Relaxed structures from a DFT study of the reaction AlCH3(g) → AlCH3* (adsorption of a growth species) on clean GaN(0001)-2×2 with Ga adatoms

They can include metastable forms and reference structures, such as a clean host or a free molecule. Learned potentials proposed many of the starting structures, and made any amorphous part.

A slab (AlB3CF9Ga51H12N48), relaxed in r2SCAN+rVV10 with the first 45 atoms held:
125
Lattice="11.0051 0 0 -5.5026 9.5307 0 0 0 27.5" pbc="T T F"
F 3.091 1.156 6
F 8.459 2.099 6
F -0.544 3.099 6
F -2.412 4.332 6
F 2.956 5.276 6
F 4.958 6.276 6
F 3.091 7.509 6
F -2.546 8.453 6
F -0.544 9.453 6
B 3.668 0 6.457
B -1.834 3.177 6.457
B 3.668 6.354 6.457
H 9.171 0 6.987
H 0.917 1.588 6.987
H 6.42 1.588 6.987
H 3.668 3.177 6.987
H 0.917 4.765 6.987
H 6.42 4.765 6.987
H -1.834 6.354 6.987
H -4.585 7.942 6.987
H 0.917 7.942 6.987
N 3.668 0 7.997
N 9.171 0 7.997
N 0.917 1.588 7.997
N 6.42 1.588 7.997
N -1.834 3.177 7.997
N 3.668 3.177 7.997
N 0.917 4.765 7.997
N 6.42 4.765 7.997
N -1.834 6.354 7.997
N 3.668 6.354 7.997
N -4.585 7.942 7.997
N 0.917 7.942 7.997
Ga 1.834 0 8.635
Ga 7.337 0 8.635
Ga -0.917 1.588 8.635
Ga 4.586 1.588 8.635
Ga 1.834 3.177 8.635
Ga 7.337 3.177 8.635
Ga -0.917 4.765 8.635
Ga 4.585 4.765 8.635
Ga -3.668 6.354 8.635
Ga 1.834 6.354 8.635
Ga -0.917 7.942 8.635
Ga 4.585 7.942 8.635
N 1.826 0.002 10.585
N -0.907 1.582 10.578
N 4.588 1.594 10.578
N 1.831 3.172 10.572
N 7.329 3.179 10.573
N -0.915 4.775 10.576
N 4.592 4.76 10.573
N 1.823 6.358 10.578
N 7.336 6.352 10.564
N -0.911 7.937 10.585
N 4.592 7.949 10.576
N 1.831 9.526 10.571
Ga 3.668 0 11.211
Ga 9.172 0.001 11.222
Ga 6.423 1.592 11.222
Ga 3.67 3.182 11.222
Ga 9.17 3.176 11.203
Ga 0.917 4.766 11.222
Ga 6.421 4.767 11.239
Ga -1.841 6.355 11.232
Ga 3.668 6.353 11.203
Ga -4.581 7.936 11.232
Ga 0.916 1.587 11.25
Ga 0.916 7.94 11.25
N 9.17 3.175 13.137
N 3.667 6.352 13.137
N 3.669 0.001 13.164
N 9.164 0.005 13.158
N 0.917 1.588 13.221
N 6.426 1.592 13.158
N 3.668 3.185 13.158
N 0.924 4.761 13.159
N 6.422 4.769 13.175
N -1.853 6.355 13.168
N -4.576 7.927 13.168
N 0.917 7.942 13.221
Ga 7.35 0.03 13.824
Ga 4.592 1.6 13.783
Ga 10.049 1.595 13.816
Ga 1.853 3.204 13.824
Ga 7.347 3.185 13.822
Ga -0.921 4.763 13.796
Ga 4.587 4.779 13.822
Ga 1.859 6.323 13.816
Ga -0.952 7.931 13.813
Ga 4.585 7.938 13.796
Ga -3.661 9.495 13.813
Ga 7.329 6.341 13.883
N 4.598 1.611 15.699
N 7.364 3.168 15.738
N -0.912 4.764 15.672
N 4.564 4.785 15.739
N 4.581 7.947 15.671
N 7.34 0.026 15.812
N 10.059 1.582 15.788
N 1.855 3.192 15.811
N 1.843 6.326 15.788
N 7.329 6.341 15.827
N -0.947 7.94 15.797
N -3.655 9.503 15.798
Ga 0.908 1.585 16.105
Ga 0.919 7.932 16.104
Ga 3.676 0.012 16.451
Ga 6.432 1.64 16.462
Ga -1.842 3.199 16.504
Ga 3.707 3.213 16.458
Ga 6.408 4.745 16.545
Ga -1.85 6.316 16.545
Ga 3.691 6.359 16.506
Ga 6.395 7.91 16.544
Ga 0.886 4.768 16.562
Ga 3.685 9.505 16.561
Ga 4.508 1.46 18.202
Ga -0.942 4.746 18.198
Ga 4.583 7.913 18.197
Al 5.776 3.625 18.66
C 5.831 3.757 20.618
H 6.571 4.505 20.914
H 4.861 4.074 21.007
H 6.091 2.813 21.101

A slab (AlB3CF9Ga51H12N48), relaxed in r2SCAN+rVV10 with the first 45 atoms held:
125
Lattice="11.0051 0 0 -5.5026 9.5307 0 0 0 27.5" pbc="T T F"
F 3.091 1.156 6
F 8.459 2.099 6
F -0.544 3.099 6
F -2.412 4.332 6
F 2.956 5.276 6
F 4.958 6.276 6
F 3.091 7.509 6
F -2.546 8.453 6
F -0.544 9.453 6
B 3.668 0 6.457
B -1.834 3.177 6.457
B 3.668 6.354 6.457
H 9.171 0 6.987
H 0.917 1.588 6.987
H 6.42 1.588 6.987
H 3.668 3.177 6.987
H 0.917 4.765 6.987
H 6.42 4.765 6.987
H -1.834 6.354 6.987
H -4.585 7.942 6.987
H 0.917 7.942 6.987
N 3.668 0 7.997
N 9.171 0 7.997
N 0.917 1.588 7.997
N 6.42 1.588 7.997
N -1.834 3.177 7.997
N 3.668 3.177 7.997
N 0.917 4.765 7.997
N 6.42 4.765 7.997
N -1.834 6.354 7.997
N 3.668 6.354 7.997
N -4.585 7.942 7.997
N 0.917 7.942 7.997
Ga 1.834 0 8.635
Ga 7.337 0 8.635
Ga -0.917 1.588 8.635
Ga 4.586 1.588 8.635
Ga 1.834 3.177 8.635
Ga 7.337 3.177 8.635
Ga -0.917 4.765 8.635
Ga 4.585 4.765 8.635
Ga -3.668 6.354 8.635
Ga 1.834 6.354 8.635
Ga -0.917 7.942 8.635
Ga 4.585 7.942 8.635
N 1.826 0.003 10.573
N -0.911 1.583 10.572
N 4.589 1.595 10.578
N 1.833 3.175 10.565
N 7.329 3.18 10.585
N -0.916 4.769 10.576
N 4.595 4.76 10.58
N 7.335 6.348 10.57
N 1.826 6.36 10.578
N -0.907 7.937 10.58
N 4.586 7.951 10.576
N 1.833 9.528 10.576
Ga 9.177 0.009 11.232
Ga 0.913 1.587 11.239
Ga 6.419 1.59 11.227
Ga -1.83 3.169 11.216
Ga 3.666 3.18 11.222
Ga 0.918 4.766 11.219
Ga -1.833 6.355 11.222
Ga 3.668 6.353 11.206
Ga -4.585 7.944 11.22
Ga -1.838 9.529 11.206
Ga 6.42 4.764 11.25
Ga 0.917 7.941 11.25
N 0.919 4.764 13.147
N 3.667 6.346 13.149
N -4.583 7.941 13.146
N -1.842 9.528 13.149
N 9.177 0.015 13.168
N 0.914 1.589 13.176
N 6.42 1.587 13.173
N -1.826 3.162 13.159
N 3.66 3.18 13.158
N 6.422 4.766 13.221
N -1.837 6.361 13.159
N 0.919 7.944 13.221
Ga 7.365 0.023 13.818
Ga 4.569 1.587 13.782
Ga 1.823 3.18 13.828
Ga 7.367 3.154 13.813
Ga -0.915 4.762 13.796
Ga 4.551 4.763 13.818
Ga 1.851 6.318 13.816
Ga -3.653 6.389 13.821
Ga -0.951 7.947 13.818
Ga 4.587 7.942 13.796
Ga -3.678 9.527 13.823
Ga -0.903 1.59 13.878
N 4.559 1.588 15.699
N 1.828 3.204 15.742
N -0.92 4.77 15.672
N 4.582 7.936 15.671
N -3.675 9.503 15.739
N 7.353 0.024 15.802
N -0.904 1.589 15.823
N 7.354 3.153 15.798
N 4.56 4.755 15.808
N 1.854 6.332 15.788
N -3.649 6.374 15.792
N -0.942 7.952 15.807
Ga 6.426 4.771 16.105
Ga 0.923 7.935 16.105
Ga 6.405 1.59 16.45
Ga 3.618 0.015 16.458
Ga 0.938 1.587 16.546
Ga -1.794 3.181 16.544
Ga 3.619 3.162 16.462
Ga 0.902 4.748 16.505
Ga 6.403 7.959 16.505
Ga 3.709 9.526 16.544
Ga -1.82 6.326 16.561
Ga 3.681 6.381 16.562
Ga 4.734 1.585 18.202
Ga -0.889 4.753 18.198
Ga 4.614 7.956 18.197
Al 2.224 1.599 18.66
C 2.075 1.566 20.617
H 1.128 2.021 20.918
H 2.073 0.53 20.967
H 2.882 2.091 21.129

A slab (AlB3CF9Ga51H12N48), relaxed in r2SCAN+rVV10 with the first 45 atoms held:
125
Lattice="11.0051 0 0 -5.5026 9.5307 0 0 0 27.5" pbc="T T F"
F 3.091 1.156 6
F 8.459 2.099 6
F -0.544 3.099 6
F -2.412 4.332 6
F 2.956 5.276 6
F 4.958 6.276 6
F 3.091 7.509 6
F -2.546 8.453 6
F -0.544 9.453 6
B 3.668 0 6.457
B -1.834 3.177 6.457
B 3.668 6.354 6.457
H 9.171 0 6.987
H 0.917 1.588 6.987
H 6.42 1.588 6.987
H 3.668 3.177 6.987
H 0.917 4.765 6.987
H 6.42 4.765 6.987
H -1.834 6.354 6.987
H -4.585 7.942 6.987
H 0.917 7.942 6.987
N 3.668 0 7.997
N 9.171 0 7.997
N 0.917 1.588 7.997
N 6.42 1.588 7.997
N -1.834 3.177 7.997
N 3.668 3.177 7.997
N 0.917 4.765 7.997
N 6.42 4.765 7.997
N -1.834 6.354 7.997
N 3.668 6.354 7.997
N -4.585 7.942 7.997
N 0.917 7.942 7.997
Ga 1.834 0 8.635
Ga 7.337 0 8.635
Ga -0.917 1.588 8.635
Ga 4.586 1.588 8.635
Ga 1.834 3.177 8.635
Ga 7.337 3.177 8.635
Ga -0.917 4.765 8.635
Ga 4.585 4.765 8.635
Ga -3.668 6.354 8.635
Ga 1.834 6.354 8.635
Ga -0.917 7.942 8.635
Ga 4.585 7.942 8.635
N 1.826 0.002 10.585
N -0.907 1.582 10.578
N 4.588 1.595 10.578
N 1.831 3.172 10.572
N 7.329 3.179 10.573
N -0.915 4.775 10.576
N 4.592 4.76 10.573
N 1.824 6.359 10.579
N 7.336 6.352 10.564
N -0.91 7.937 10.585
N 4.592 7.949 10.577
N 1.831 9.525 10.571
Ga 3.668 0 11.21
Ga 9.172 0.001 11.222
Ga 0.917 1.586 11.25
Ga 6.423 1.592 11.222
Ga -1.835 3.176 11.202
Ga 3.67 3.183 11.223
Ga 0.917 4.767 11.222
Ga 6.42 4.767 11.239
Ga -1.842 6.355 11.232
Ga 3.669 6.353 11.204
Ga -4.581 7.936 11.232
Ga 0.916 7.941 11.25
N -1.834 3.176 13.136
N 3.668 6.353 13.138
N 3.669 0.001 13.164
N 9.163 0.005 13.158
N 0.918 1.587 13.221
N 6.426 1.591 13.157
N 3.668 3.186 13.159
N 0.924 4.762 13.158
N 6.422 4.77 13.176
N -1.853 6.355 13.168
N -4.575 7.927 13.168
N 0.917 7.942 13.221
Ga 7.35 0.03 13.824
Ga 4.592 1.6 13.782
Ga 10.049 1.595 13.815
Ga 1.852 3.204 13.821
Ga 7.347 3.185 13.82
Ga -0.921 4.763 13.796
Ga 4.588 4.78 13.825
Ga 1.859 6.323 13.816
Ga -0.951 7.931 13.813
Ga 4.585 7.939 13.796
Ga -3.66 9.495 13.814
Ga 7.329 6.341 13.883
N 4.599 1.611 15.699
N 7.364 3.167 15.734
N -0.913 4.764 15.672
N 4.566 4.787 15.743
N 4.582 7.948 15.671
N 7.34 0.025 15.811
N 10.06 1.583 15.787
N 1.853 3.193 15.809
N 1.843 6.325 15.789
N 7.329 6.342 15.827
N -0.946 7.939 15.797
N -3.652 9.504 15.799
Ga 0.908 1.584 16.104
Ga 0.92 7.931 16.105
Ga 3.706 3.213 16.448
Ga 3.679 0.01 16.455
Ga 6.432 1.637 16.461
Ga -1.844 3.198 16.503
Ga 6.409 4.745 16.543
Ga -1.85 6.317 16.544
Ga 3.69 6.362 16.509
Ga 6.396 7.911 16.545
Ga 0.885 4.767 16.561
Ga 3.686 9.507 16.562
Ga 4.494 1.476 18.201
Ga -0.944 4.747 18.198
Ga 4.584 7.916 18.195
Al 5.863 3.586 18.661
C 6.013 3.678 20.616
H 6.64 4.531 20.889
H 6.468 2.778 21.035
H 5.039 3.811 21.09

A slab (AlB3CF9Ga51H12N48), relaxed in r2SCAN+rVV10 with the first 45 atoms held:
125
Lattice="11.0051 0 0 -5.5026 9.5307 0 0 0 27.5" pbc="T T F"
F 3.091 1.156 6
F 8.459 2.099 6
F -0.544 3.099 6
F -2.412 4.332 6
F 2.956 5.276 6
F 4.958 6.276 6
F 3.091 7.509 6
F -2.546 8.453 6
F -0.544 9.453 6
B 3.668 0 6.457
B -1.834 3.177 6.457
B 3.668 6.354 6.457
H 9.171 0 6.987
H 0.917 1.588 6.987
H 6.42 1.588 6.987
H 3.668 3.177 6.987
H 0.917 4.765 6.987
H 6.42 4.765 6.987
H -1.834 6.354 6.987
H -4.585 7.942 6.987
H 0.917 7.942 6.987
N 3.668 0 7.997
N 9.171 0 7.997
N 0.917 1.588 7.997
N 6.42 1.588 7.997
N -1.834 3.177 7.997
N 3.668 3.177 7.997
N 0.917 4.765 7.997
N 6.42 4.765 7.997
N -1.834 6.354 7.997
N 3.668 6.354 7.997
N -4.585 7.942 7.997
N 0.917 7.942 7.997
Ga 1.834 0 8.635
Ga 7.337 0 8.635
Ga -0.917 1.588 8.635
Ga 4.586 1.588 8.635
Ga 1.834 3.177 8.635
Ga 7.337 3.177 8.635
Ga -0.917 4.765 8.635
Ga 4.585 4.765 8.635
Ga -3.668 6.354 8.635
Ga 1.834 6.354 8.635
Ga -0.917 7.942 8.635
Ga 4.585 7.942 8.635
N 1.826 0.004 10.585
N -0.91 1.582 10.583
N 4.593 1.591 10.575
N 1.827 3.171 10.569
N 7.332 3.176 10.571
N -0.917 4.771 10.579
N 4.593 4.76 10.572
N -3.667 6.355 10.563
N 1.82 6.36 10.577
N -0.91 7.939 10.583
N 4.593 7.952 10.576
N 1.832 9.527 10.576
Ga 3.669 0 11.211
Ga 9.172 0 11.228
Ga 6.424 1.595 11.231
Ga 3.667 3.175 11.211
Ga 9.167 3.175 11.215
Ga 0.916 4.767 11.221
Ga 6.428 4.764 11.229
Ga -1.836 6.357 11.232
Ga 3.666 6.356 11.194
Ga -4.581 7.939 11.231
Ga 0.913 1.586 11.253
Ga 0.913 7.942 11.253
N 3.662 3.173 13.137
N 3.664 6.358 13.128
N 3.666 0.002 13.162
N 0.911 1.587 13.225
N 6.429 1.599 13.169
N 9.165 3.172 13.157
N 0.925 4.764 13.156
N 6.435 4.767 13.16
N -1.842 6.359 13.166
N -4.576 7.93 13.169
N 0.911 7.946 13.225
N 3.665 9.529 13.171
Ga 7.347 0.031 13.823
Ga 4.588 1.599 13.795
Ga 10.046 1.592 13.831
Ga 1.853 3.205 13.817
Ga -0.918 4.764 13.8
Ga 4.591 4.767 13.766
Ga 1.855 6.326 13.812
Ga -0.959 7.943 13.831
Ga 4.588 7.929 13.795
Ga -3.656 9.5 13.818
Ga 7.341 3.191 13.857
Ga 7.339 6.34 13.862
N 4.585 1.619 15.697
N -0.906 4.765 15.673
N 4.577 4.766 15.652
N 4.585 7.912 15.697
N 7.34 0.022 15.807
N 10.048 1.561 15.819
N 1.843 3.197 15.795
N 7.357 3.186 15.791
N -3.649 6.345 15.795
N 1.844 6.334 15.791
N -0.958 7.97 15.819
N -3.664 9.508 15.804
Ga 0.905 1.592 16.105
Ga 0.905 7.937 16.105
Ga 3.697 3.232 16.448
Ga 3.697 6.299 16.449
Ga 3.661 0.062 16.545
Ga 6.43 1.64 16.491
Ga -1.836 3.203 16.535
Ga -1.836 6.328 16.535
Ga 6.43 7.892 16.492
Ga 3.661 9.469 16.545
Ga 0.889 4.766 16.566
Ga 6.419 4.764 16.555
Ga 4.659 1.629 18.202
Ga -0.939 4.766 18.201
Ga 4.66 7.904 18.202
Al 4.989 4.762 18.552
C 4.752 4.765 20.497
H 3.697 4.766 20.778
H 5.219 3.884 20.945
H 5.221 5.646 20.943

A slab (AlB3CF9Ga51H12N48), relaxed in r2SCAN+rVV10 with the first 45 atoms held:
125
Lattice="11.0051 0 0 -5.5026 9.5307 0 0 0 27.5" pbc="T T F"
F 3.091 1.156 6
F 8.459 2.099 6
F -0.544 3.099 6
F -2.412 4.332 6
F 2.956 5.276 6
F 4.958 6.276 6
F 3.091 7.509 6
F -2.546 8.453 6
F -0.544 9.453 6
B 3.668 0 6.457
B -1.834 3.177 6.457
B 3.668 6.354 6.457
H 9.171 0 6.987
H 0.917 1.588 6.987
H 6.42 1.588 6.987
H 3.668 3.177 6.987
H 0.917 4.765 6.987
H 6.42 4.765 6.987
H -1.834 6.354 6.987
H -4.585 7.942 6.987
H 0.917 7.942 6.987
N 3.668 0 7.997
N 9.171 0 7.997
N 0.917 1.588 7.997
N 6.42 1.588 7.997
N -1.834 3.177 7.997
N 3.668 3.177 7.997
N 0.917 4.765 7.997
N 6.42 4.765 7.997
N -1.834 6.354 7.997
N 3.668 6.354 7.997
N -4.585 7.942 7.997
N 0.917 7.942 7.997
Ga 1.834 0 8.635
Ga 7.337 0 8.635
Ga -0.917 1.588 8.635
Ga 4.586 1.588 8.635
Ga 1.834 3.177 8.635
Ga 7.337 3.177 8.635
Ga -0.917 4.765 8.635
Ga 4.585 4.765 8.635
Ga -3.668 6.354 8.635
Ga 1.834 6.354 8.635
Ga -0.917 7.942 8.635
Ga 4.585 7.942 8.635
N 1.824 0.007 10.576
N 7.338 0 10.572
N -0.914 1.584 10.581
N 4.59 1.597 10.576
N 1.833 3.178 10.572
N 7.329 3.176 10.581
N -0.912 4.769 10.576
N 4.589 4.759 10.581
N 7.333 6.347 10.568
N 1.829 6.354 10.581
N -0.905 7.937 10.576
N 4.585 7.948 10.576
Ga 3.669 0.002 11.197
Ga 9.174 0.001 11.232
Ga 0.912 1.595 11.241
Ga 6.418 1.588 11.232
Ga -1.835 3.179 11.216
Ga 3.669 3.176 11.232
Ga 0.916 4.768 11.232
Ga 6.415 4.757 11.242
Ga -1.832 6.353 11.214
Ga 3.67 6.354 11.216
Ga 0.925 7.941 11.241
Ga 6.417 7.944 11.214
N 3.668 -0.001 13.135
N -1.837 6.356 13.144
N -4.583 7.941 13.145
N 9.175 0 13.173
N 0.909 1.604 13.198
N 6.417 1.583 13.174
N -1.836 3.183 13.165
N 3.665 3.172 13.174
N 0.914 4.769 13.173
N 6.411 4.751 13.2
N 3.674 6.355 13.165
N 0.935 7.944 13.198
Ga 7.357 0.025 13.832
Ga 4.577 1.574 13.834
Ga 10.056 1.595 13.827
Ga 7.351 3.147 13.828
Ga 1.846 3.207 13.832
Ga -0.926 4.778 13.835
Ga 4.552 4.763 13.828
Ga 1.856 6.329 13.827
Ga -3.661 6.367 13.785
Ga -0.934 7.944 13.779
Ga 4.601 7.941 13.835
Ga -3.658 9.517 13.78
N 1.832 0.006 15.723
N 4.559 1.543 15.734
N -0.943 4.814 15.735
N 7.331 6.344 15.726
N -0.91 7.944 15.722
N 4.64 7.944 15.735
N 7.372 0.021 15.809
N 10.052 1.607 15.805
N 7.342 3.134 15.807
N 1.835 3.218 15.809
N 4.546 4.748 15.807
N 1.869 6.332 15.805
Ga 0.908 1.603 16.081
Ga 6.409 4.746 16.084
Ga 0.934 7.941 16.081
Ga -1.86 6.399 16.52
Ga -4.534 7.942 16.521
Ga -1.859 9.487 16.523
Ga 6.393 1.563 16.576
Ga 3.66 3.141 16.576
Ga -1.838 3.214 16.58
Ga 0.889 4.791 16.581
Ga 3.702 6.369 16.58
Ga 3.705 9.52 16.58
Ga 4.598 1.61 18.313
Ga -0.906 4.748 18.326
Ga 4.563 7.942 18.324
Al -2.75 7.937 18.528
C -2.735 7.958 20.477
H -3.219 7.07 20.89
H -1.71 7.988 20.857
H -3.259 8.837 20.861

A slab (AlB3CF9Ga51H12N48), relaxed in r2SCAN+rVV10 with the first 45 atoms held:
125
Lattice="11.0051 0 0 -5.5026 9.5307 0 0 0 27.5" pbc="T T F"
F 3.091 1.156 6
F 8.459 2.099 6
F -0.544 3.099 6
F -2.412 4.332 6
F 2.956 5.276 6
F 4.958 6.276 6
F 3.091 7.509 6
F -2.546 8.453 6
F -0.544 9.453 6
B 3.668 0 6.457
B -1.834 3.177 6.457
B 3.668 6.354 6.457
H 9.171 0 6.987
H 0.917 1.588 6.987
H 6.42 1.588 6.987
H 3.668 3.177 6.987
H 0.917 4.765 6.987
H 6.42 4.765 6.987
H -1.834 6.354 6.987
H -4.585 7.942 6.987
H 0.917 7.942 6.987
N 3.668 0 7.997
N 9.171 0 7.997
N 0.917 1.588 7.997
N 6.42 1.588 7.997
N -1.834 3.177 7.997
N 3.668 3.177 7.997
N 0.917 4.765 7.997
N 6.42 4.765 7.997
N -1.834 6.354 7.997
N 3.668 6.354 7.997
N -4.585 7.942 7.997
N 0.917 7.942 7.997
Ga 1.834 0 8.635
Ga 7.337 0 8.635
Ga -0.917 1.588 8.635
Ga 4.586 1.588 8.635
Ga 1.834 3.177 8.635
Ga 7.337 3.177 8.635
Ga -0.917 4.765 8.635
Ga 4.585 4.765 8.635
Ga -3.668 6.354 8.635
Ga 1.834 6.354 8.635
Ga -0.917 7.942 8.635
Ga 4.585 7.942 8.635
N 1.825 0.005 10.578
N -0.909 1.583 10.578
N 4.588 1.595 10.575
N 1.831 3.172 10.57
N 7.328 3.185 10.577
N -0.914 4.773 10.578
N 4.594 4.76 10.578
N 1.826 6.357 10.58
N 7.335 6.35 10.572
N -0.909 7.937 10.578
N 4.589 7.946 10.577
N 1.832 9.523 10.569
Ga 9.172 0.001 11.221
Ga 0.916 1.587 11.25
Ga 6.423 1.59 11.216
Ga 3.669 3.179 11.223
Ga 9.17 3.176 11.205
Ga 0.918 4.766 11.223
Ga 3.668 6.35 11.21
Ga -1.834 6.358 11.227
Ga -4.583 7.944 11.224
Ga -1.835 9.529 11.207
Ga 6.417 4.766 11.251
Ga 0.914 7.939 11.25
N 6.434 1.587 13.143
N 9.169 3.174 13.146
N -1.836 9.528 13.147
N 9.169 0.002 13.153
N 0.916 1.589 13.214
N 3.664 3.18 13.156
N 0.922 4.762 13.157
N 6.415 4.77 13.218
N 3.666 6.344 13.154
N -1.838 6.363 13.164
N -4.579 7.943 13.158
N 0.912 7.938 13.217
Ga 7.351 0.023 13.815
Ga 4.597 1.587 13.796
Ga 10.054 1.59 13.818
Ga 1.85 3.201 13.826
Ga 7.352 3.152 13.815
Ga -0.919 4.764 13.801
Ga 4.549 4.759 13.835
Ga 1.85 6.324 13.821
Ga -3.654 6.383 13.828
Ga 4.585 7.939 13.801
Ga -0.953 7.952 13.836
Ga -3.649 9.507 13.824
N 4.625 1.589 15.674
N -0.92 4.769 15.676
N 4.586 7.936 15.675
N 7.349 0.014 15.776
N 10.052 1.588 15.792
N 1.854 3.194 15.793
N 7.347 3.157 15.78
N 4.549 4.743 15.822
N 1.848 6.32 15.796
N -3.655 6.384 15.801
N -0.953 7.967 15.823
N -3.643 9.513 15.795
Ga 0.911 1.586 16.103
Ga 6.419 4.769 16.098
Ga 0.917 7.935 16.094
Ga 6.39 1.584 16.545
Ga -1.834 3.199 16.541
Ga 0.893 4.753 16.541
Ga 6.397 7.954 16.542
Ga 3.67 9.506 16.54
Ga 3.699 0.087 16.573
Ga 3.692 3.095 16.561
Ga -1.822 6.342 16.551
Ga 3.68 6.368 16.552
Ga -0.919 4.766 18.199
Ga 4.585 7.946 18.198
Ga 4.045 1.625 18.58
Al 6.358 1.493 19.144
H 8.737 1.566 20.092
C 7.768 1.232 20.466
H 7.847 0.162 20.683
H 7.55 1.744 21.406
